Relaxed crystal structures

AgGaTeS (Cc), relaxed in HSEsol:
{"group": "Cc", "cell": {"a": 8.468, "b": 8.488, "c": 6.856, "beta": 125.71}, "sites": [["Ag", "4a", 0, 0.1486, 0], ["Ga", "4a", 0.0372, 0.39, 0.4998], ["Te", "4a", 0.1611, 0.1326, 0.7481], ["S", "4a", 0.1361, 0.3954, 0.2512]]}

Ag8Ga7SbTe8S8 (P1), relaxed in HSEsol:
{"group": "P1", "cell": {"a": 8.423, "b": 11.122, "c": 11.45, "alpha": 121.05, "beta": 88.57, "gamma": 114.46}, "sites": [["Ag", "1a", 0.3519, 0.0011, 0.4989], ["Ag", "1a", 0.7299, 0.2622, 0.3564], ["Ag", "1a", 0.0538, 0.5049, 0.7391], ["Ag", "1a", 0.4664, 0.7431, 0.6148], ["Ag", "1a", 0.7958, 0.0137, 0.9766], ["Ag", "1a", 0.2228, 0.2603, 0.8645], ["Ag", "1a", 0.5243, 0.4969, 0.2311], ["Ag", "1a", -0.0338, 0.7668, 0.1107], ["Sb", "1a", 0.102, 0.1701, 0.3247], ["Ga", "1a", 0.8321, 0.9519, 0.4722], ["Ga", "1a", 0.92, 0.7189, 0.5941], ["Ga", "1a", 0.5792, 0.4675, 0.7173], ["Ga", "1a", 0.665, 0.2216, 0.8431], ["Ga", "1a", 0.3195, 0.9716, 0.969], ["Ga", "1a", 0.4235, 0.7303, 0.0929], ["Ga", "1a", 0.0578, 0.488, 0.2082], ["Te", "1a", 0.181, 0.7161, 0.472], ["Te", "1a", 0.3133, 0.4561, 0.5916], ["Te", "1a", 0.9257, 0.2177, 0.719], ["Te", "1a", 0.0686, 0.9753, 0.8456], ["Te", "1a", 0.6802, 0.7336, 0.9633], ["Te", "1a", 0.797, 0.4826, 0.0898], ["Te", "1a", 0.4196, 0.2219, 0.2259], ["Te", "1a", 0.6038, 0.9799, 0.3457], ["S", "1a", 0.0728, 0.9617, 0.3755], ["S", "1a", -0.0495, 0.2692, 0.2082], ["S", "1a", 0.8097, 0.4981, 0.6069], ["S", "1a", 0.7082, 0.7332, 0.4835], ["S", "1a", 0.5419, 0.998, 0.8502], ["S", "1a", 0.4698, 0.2526, 0.7355], ["S", "1a", 0.2973, 0.5113, 0.1042], ["S", "1a", 0.2181, 0.7538, 0.9843]]}

Ag8BiGa7Te8S8 (P1), relaxed in HSEsol:
{"group": "P1", "cell": {"a": 8.442, "b": 11.091, "c": 11.473, "alpha": 120.93, "beta": 88.67, "gamma": 114.05}, "sites": [["Ag", "1a", 0.3519, 0.0011, 0.4989], ["Ag", "1a", 0.7331, 0.2642, 0.3597], ["Ag", "1a", 0.0601, 0.5088, 0.7434], ["Ag", "1a", 0.4768, 0.751, 0.6165], ["Ag", "1a", 0.7985, 0.0072, 0.9677], ["Ag", "1a", 0.2299, 0.2634, 0.8637], ["Ag", "1a", 0.5381, 0.5036, 0.23], ["Ag", "1a", -0.0216, 0.7725, 0.1118], ["Bi", "1a", 0.1134, 0.1851, 0.3306], ["Ga", "1a", 0.8365, 0.9527, 0.4725], ["Ga", "1a", 0.9267, 0.7199, 0.5935], ["Ga", "1a", 0.5888, 0.4725, 0.721], ["Ga", "1a", 0.6727, 0.2255, 0.8432], ["Ga", "1a", 0.3279, 0.9757, 0.969], ["Ga", "1a", 0.4306, 0.7332, 0.0947], ["Ga", "1a", 0.0638, 0.4872, 0.2067], ["Te", "1a", 0.1854, 0.7136, 0.4697], ["Te", "1a", 0.3286, 0.4723, 0.6042], ["Te", "1a", 0.9313, 0.2186, 0.7182], ["Te", "1a", 0.076, 0.977, 0.8437], ["Te", "1a", 0.6887, 0.7362, 0.9671], ["Te", "1a", 0.808, 0.4867, 0.0878], ["Te", "1a", 0.4327, 0.2277, 0.2227], ["Te", "1a", 0.6069, 0.9813, 0.3473], ["S", "1a", 0.072, 0.9587, 0.3743], ["S", "1a", -0.0583, 0.2634, 0.2004], ["S", "1a", 0.8174, 0.5006, 0.6089], ["S", "1a", 0.7142, 0.7342, 0.4838], ["S", "1a", 0.5481, 1.0019, 0.8494], ["S", "1a", 0.4766, 0.2545, 0.7348], ["S", "1a", 0.3044, 0.5124, 0.1041], ["S", "1a", 0.228, 0.7589, 0.9861]]}

Ag8Ga7BTe8S8 (P1), relaxed in HSEsol:
{"group": "P1", "cell": {"a": 8.432, "b": 10.662, "c": 10.951, "alpha": 118.37, "beta": 90.16, "gamma": 113.08}, "sites": [["Ag", "1a", 0.3519, 0.0011, 0.4989], ["Ag", "1a", 0.7827, 0.2474, 0.3797], ["Ag", "1a", 0.1199, 0.5006, 0.7499], ["Ag", "1a", 0.5346, 0.7476, 0.6372], ["Ag", "1a", 0.8652, 0.0057, 1.0275], ["Ag", "1a", 0.2838, 0.2463, 0.8823], ["Ag", "1a", 0.6133, 0.4961, 0.2684], ["Ag", "1a", 0.027, 0.7478, 0.1378], ["B", "1a", 0.22, 0.2088, 0.364], ["Ga", "1a", 0.8892, 0.9752, 0.4882], ["Ga", "1a", 0.9767, 0.7157, 0.6163], ["Ga", "1a", 0.622, 0.4508, 0.7281], ["Ga", "1a", 0.725, 0.2088, 0.8692], ["Ga", "1a", 0.3756, 0.9644, 1.0006], ["Ga", "1a", 0.4707, 0.7037, 0.1111], ["Ga", "1a", 0.1416, 0.4575, 0.2493], ["Te", "1a", 0.2387, 0.7192, 0.4947], ["Te", "1a", 0.3598, 0.4361, 0.5874], ["Te", "1a", 0.9854, 0.2174, 0.7443], ["Te", "1a", 0.1185, 0.9622, 0.8711], ["Te", "1a", 0.7253, 0.7008, 0.9828], ["Te", "1a", 0.8769, 0.4566, 0.1258], ["Te", "1a", 0.4551, 0.2107, 0.2573], ["Te", "1a", 0.6188, 0.9587, 0.3608], ["S", "1a", 0.1197, 1.0161, 0.3711], ["S", "1a", 0.0496, 0.2357, 0.2728], ["S", "1a", 0.8585, 0.4873, 0.6234], ["S", "1a", 0.7809, 0.749, 0.5039], ["S", "1a", 0.6085, 0.9869, 0.8886], ["S", "1a", 0.5222, 0.2309, 0.7495], ["S", "1a", 0.3622, 0.4822, 0.1293], ["S", "1a", 0.2665, 0.7311, 1.0008]]}

Ag8InGa7Te8S8 (P1), relaxed in HSEsol:
{"group": "P1", "cell": {"a": 8.492, "b": 10.856, "c": 11.268, "alpha": 119.2, "beta": 89.9, "gamma": 113.06}, "sites": [["Ag", "1a", 0.3519, 0.0011, 0.4989], ["Ag", "1a", 0.768, 0.2545, 0.3715], ["Ag", "1a", 0.0906, 0.5039, 0.7498], ["Ag", "1a", 0.516, 0.7522, 0.6167], ["Ag", "1a", 0.8424, 0, 0.9851], ["Ag", "1a", 0.2658, 0.2545, 0.8692], ["Ag", "1a", 0.5957, 0.5057, 0.2402], ["Ag", "1a", 0.0194, 0.756, 0.1177], ["In", "1a", 0.21, 0.216, 0.35], ["Ga", "1a", 0.8628, 0.9597, 0.4755], ["Ga", "1a", 0.9589, 0.7135, 0.5992], ["Ga", "1a", 0.6185, 0.4692, 0.7296], ["Ga", "1a", 0.7093, 0.2161, 0.8483], ["Ga", "1a", 0.3672, 0.9648, 0.9708], ["Ga", "1a", 0.4617, 0.7187, 0.1012], ["Ga", "1a", 0.1104, 0.4668, 0.2202], ["Te", "1a", 0.2149, 0.711, 0.474], ["Te", "1a", 0.3627, 0.4775, 0.6157], ["Te", "1a", 0.9659, 0.2135, 0.7244], ["Te", "1a", 0.1094, 0.9657, 0.8485], ["Te", "1a", 0.7211, 0.721, 0.9789], ["Te", "1a", 0.857, 0.4688, 0.0961], ["Te", "1a", 0.4807, 0.2177, 0.2181], ["Te", "1a", 0.6114, 0.9675, 0.3526], ["S", "1a", 0.0912, 0.9793, 0.367], ["S", "1a", -0.0047, 0.2422, 0.2269], ["S", "1a", 0.8434, 0.4924, 0.6145], ["S", "1a", 0.755, 0.7372, 0.4871], ["S", "1a", 0.5922, 0.9917, 0.8571], ["S", "1a", 0.5086, 0.2447, 0.7392], ["S", "1a", 0.3425, 0.4949, 0.1119], ["S", "1a", 0.2615, 0.7463, 0.9895]]}

Ag7CuGa8Te8S8 (P1), relaxed in HSEsol:
{"group": "P1", "cell": {"a": 8.397, "b": 10.749, "c": 11.192, "alpha": 119.23, "beta": 90.2, "gamma": 112.95}, "sites": [["Cu", "1a", 0.3532, 0.0031, 0.4988], ["Ag", "1a", 0.7738, 0.2472, 0.3753], ["Ag", "1a", 0.1027, 0.5015, 0.75], ["Ag", "1a", 0.5168, 0.7513, 0.6188], ["Ag", "1a", 0.8516, 0.0001, 1.0003], ["Ag", "1a", 0.2815, 0.2503, 0.8711], ["Ag", "1a", 0.603, 0.5019, 0.2486], ["Ag", "1a", 0.0277, 0.7564, 0.132], ["Ga", "1a", 0.2201, 0.2126, 0.3566], ["Ga", "1a", 0.876, 0.9648, 0.4818], ["Ga", "1a", 0.9682, 0.7146, 0.6044], ["Ga", "1a", 0.6201, 0.4604, 0.7274], ["Ga", "1a", 0.7104, 0.208, 0.8491], ["Ga", "1a", 0.3719, 0.963, 0.9803], ["Ga", "1a", 0.4667, 0.7148, 0.1077], ["Ga", "1a", 0.1217, 0.4638, 0.2294], ["Te", "1a", 0.2266, 0.7273, 0.4773], ["Te", "1a", 0.3648, 0.4673, 0.6063], ["Te", "1a", 0.9762, 0.2151, 0.733], ["Te", "1a", 0.1142, 0.9653, 0.8569], ["Te", "1a", 0.7248, 0.7115, 0.9825], ["Te", "1a", 0.8612, 0.4613, 0.1018], ["Te", "1a", 0.4775, 0.2153, 0.2316], ["Te", "1a", 0.6073, 0.9637, 0.3631], ["S", "1a", 0.1169, 0.9937, 0.3787], ["S", "1a", 0.0164, 0.241, 0.2454], ["S", "1a", 0.8518, 0.491, 0.6174], ["S", "1a", 0.7635, 0.7404, 0.493], ["S", "1a", 0.5991, 0.9875, 0.8665], ["S", "1a", 0.5065, 0.2247, 0.7243], ["S", "1a", 0.3491, 0.4879, 0.1154], ["S", "1a", 0.2638, 0.7404, 0.9945]]}

Ag8Ga8Te7SeS8 (P1), relaxed in HSEsol:
{"group": "P1", "cell": {"a": 8.443, "b": 10.755, "c": 11.097, "alpha": 119.06, "beta": 89.75, "gamma": 112.98}, "sites": [["Ag", "1a", 0.3519, 0.0011, 0.4989], ["Ag", "1a", 0.7782, 0.2573, 0.3674], ["Ag", "1a", 0.1121, 0.5142, 0.7441], ["Ag", "1a", 0.5196, 0.7631, 0.6095], ["Ag", "1a", 0.8637, 0.0157, 0.9911], ["Ag", "1a", 0.2843, 0.269, 0.8745], ["Ag", "1a", 0.6061, 0.514, 0.2456], ["Ag", "1a", 0.0306, 0.7639, 0.1181], ["Ga", "1a", 0.2244, 0.2239, 0.3502], ["Ga", "1a", 0.8804, 0.9754, 0.4762], ["Ga", "1a", 0.9814, 0.723, 0.5935], ["Ga", "1a", 0.6315, 0.4775, 0.7234], ["Ga", "1a", 0.7257, 0.2284, 0.8515], ["Ga", "1a", 0.3814, 0.9748, 0.9729], ["Ga", "1a", 0.4742, 0.727, 0.1027], ["Ga", "1a", 0.1274, 0.4833, 0.236], ["Se", "1a", 0.2188, 0.7165, 0.4721], ["Te", "1a", 0.3741, 0.4787, 0.599], ["Te", "1a", 0.9847, 0.2278, 0.7277], ["Te", "1a", 0.126, 0.9743, 0.8457], ["Te", "1a", 0.7324, 0.7284, 0.9762], ["Te", "1a", 0.8715, 0.479, 0.1047], ["Te", "1a", 0.4827, 0.2252, 0.2249], ["Te", "1a", 0.6182, 0.9747, 0.3566], ["S", "1a", 0.1098, 1.001, 0.3648], ["S", "1a", 0.0237, 0.2531, 0.2388], ["S", "1a", 0.8615, 0.5018, 0.6104], ["S", "1a", 0.7751, 0.7522, 0.4886], ["S", "1a", 0.6084, 1.0008, 0.8581], ["S", "1a", 0.5233, 0.2542, 0.7386], ["S", "1a", 0.3543, 0.5062, 0.1196], ["S", "1a", 0.2737, 0.7528, 0.9883]]}

KAg7Ga8Te8S8 (P1), relaxed in HSEsol:
{"group": "P1", "cell": {"a": 8.558, "b": 10.885, "c": 11.105, "alpha": 118.5, "beta": 88.72, "gamma": 113.42}, "sites": [["K", "1a", 0.2893, 0.0322, 0.5505], ["Ag", "1a", 0.7556, 0.2385, 0.372], ["Ag", "1a", 0.1038, 0.5057, 0.7476], ["Ag", "1a", 0.5296, 0.7481, 0.6311], ["Ag", "1a", 0.8603, 0.0128, 1.0002], ["Ag", "1a", 0.2588, 0.2563, 0.8831], ["Ag", "1a", 0.6019, 0.5041, 0.2532], ["Ag", "1a", 0.0073, 0.7314, 0.1005], ["Ga", "1a", 0.2028, 0.2082, 0.3483], ["Ga", "1a", 0.8488, 0.96, 0.4708], ["Ga", "1a", 0.9649, 0.7074, 0.6014], ["Ga", "1a", 0.628, 0.4733, 0.7387], ["Ga", "1a", 0.7329, 0.2232, 0.8683], ["Ga", "1a", 0.3727, 0.9645, 0.9787], ["Ga", "1a", 0.4648, 0.7178, 0.1082], ["Ga", "1a", 0.1249, 0.4644, 0.2349], ["Te", "1a", 0.2262, 0.6962, 0.4849], ["Te", "1a", 0.3637, 0.4518, 0.6022], ["Te", "1a", 0.9738, 0.2124, 0.7231], ["Te", "1a", 0.117, 0.9598, 0.8496], ["Te", "1a", 0.7227, 0.7266, 0.9801], ["Te", "1a", 0.8733, 0.4669, 0.1157], ["Te", "1a", 0.4664, 0.2114, 0.2273], ["Te", "1a", 0.5843, 0.9567, 0.3627], ["S", "1a", 0.0485, 0.9746, 0.3323], ["S", "1a", 0.0072, 0.2406, 0.243], ["S", "1a", 0.8473, 0.4866, 0.6165], ["S", "1a", 0.7687, 0.7416, 0.493], ["S", "1a", 0.6048, 0.9931, 0.868], ["S", "1a", 0.5446, 0.2848, 0.7949], ["S", "1a", 0.3541, 0.4946, 0.1222], ["S", "1a", 0.2673, 0.7405, 0.9896]]}

Ag8Ga7AlTe8S8 (P1), relaxed in HSEsol:
{"group": "P1", "cell": {"a": 8.471, "b": 10.787, "c": 11.162, "alpha": 118.85, "beta": 90.04, "gamma": 113.06}, "sites": [["Ag", "1a", 0.3519, 0.0011, 0.4989], ["Ag", "1a", 0.7736, 0.2505, 0.375], ["Ag", "1a", 0.1049, 0.4999, 0.7479], ["Ag", "1a", 0.5221, 0.7509, 0.6243], ["Ag", "1a", 0.8537, 0, 0.9995], ["Ag", "1a", 0.2731, 0.2501, 0.8739], ["Ag", "1a", 0.6022, 0.4978, 0.249], ["Ag", "1a", 0.0245, 0.7505, 0.1238], ["Al", "1a", 0.2113, 0.2085, 0.3536], ["Ga", "1a", 0.8693, 0.9609, 0.4805], ["Ga", "1a", 0.9657, 0.7118, 0.6053], ["Ga", "1a", 0.6215, 0.4622, 0.73], ["Ga", "1a", 0.7159, 0.212, 0.8552], ["Ga", "1a", 0.3726, 0.9619, 0.9803], ["Ga", "1a", 0.4657, 0.7111, 0.1048], ["Ga", "1a", 0.1217, 0.4622, 0.2301], ["Te", "1a", 0.223, 0.713, 0.4806], ["Te", "1a", 0.3652, 0.4614, 0.6034], ["Te", "1a", 0.9734, 0.2123, 0.7308], ["Te", "1a", 0.1151, 0.9624, 0.856], ["Te", "1a", 0.7238, 0.7122, 0.9812], ["Te", "1a", 0.8646, 0.4628, 0.1059], ["Te", "1a", 0.4716, 0.2101, 0.2316], ["Te", "1a", 0.6133, 0.962, 0.3556], ["S", "1a", 0.0976, 0.9892, 0.368], ["S", "1a", 0.0157, 0.2389, 0.2441], ["S", "1a", 0.8506, 0.4888, 0.6186], ["S", "1a", 0.7632, 0.7376, 0.493], ["S", "1a", 0.6008, 0.9888, 0.8684], ["S", "1a", 0.5143, 0.2388, 0.743], ["S", "1a", 0.3501, 0.488, 0.1183], ["S", "1a", 0.2646, 0.7379, 0.9924]]}

YAg8Ga7Te8S8 (P1), relaxed in HSEsol:
{"group": "P1", "cell": {"a": 8.44, "b": 10.98, "c": 11.454, "alpha": 120.34, "beta": 89.32, "gamma": 113.49}, "sites": [["Ag", "1a", 0.3519, 0.0011, 0.4989], ["Ag", "1a", 0.751, 0.2581, 0.3671], ["Ag", "1a", 0.0853, 0.4982, 0.7399], ["Ag", "1a", 0.487, 0.7444, 0.6176], ["Ag", "1a", 0.8219, -0.0016, 0.9733], ["Ag", "1a", 0.2474, 0.2551, 0.8664], ["Ag", "1a", 0.564, 0.4903, 0.2315], ["Ag", "1a", 0.0051, 0.7667, 0.1157], ["Y", "1a", 0.1318, 0.1797, 0.3296], ["Ga", "1a", 0.8384, 0.9425, 0.4758], ["Ga", "1a", 0.9409, 0.7112, 0.5961], ["Ga", "1a", 0.606, 0.4691, 0.7264], ["Ga", "1a", 0.6917, 0.2178, 0.8458], ["Ga", "1a", 0.352, 0.9663, 0.9698], ["Ga", "1a", 0.4457, 0.7211, 0.0966], ["Ga", "1a", 0.0861, 0.4776, 0.2118], ["Te", "1a", 0.199, 0.7107, 0.471], ["Te", "1a", 0.3501, 0.4634, 0.6011], ["Te", "1a", 0.9469, 0.209, 0.7196], ["Te", "1a", 0.0954, 0.9667, 0.8451], ["Te", "1a", 0.7077, 0.7273, 0.9746], ["Te", "1a", 0.8323, 0.478, 0.0902], ["Te", "1a", 0.4504, 0.2106, 0.2202], ["Te", "1a", 0.61, 0.9709, 0.3496], ["S", "1a", 0.0703, 0.9582, 0.3735], ["S", "1a", -0.0393, 0.2512, 0.209], ["S", "1a", 0.8342, 0.4931, 0.6136], ["S", "1a", 0.725, 0.7228, 0.4854], ["S", "1a", 0.5717, 0.9928, 0.8514], ["S", "1a", 0.4937, 0.2478, 0.7381], ["S", "1a", 0.3242, 0.5001, 0.1086], ["S", "1a", 0.2446, 0.7453, 0.9843]]}
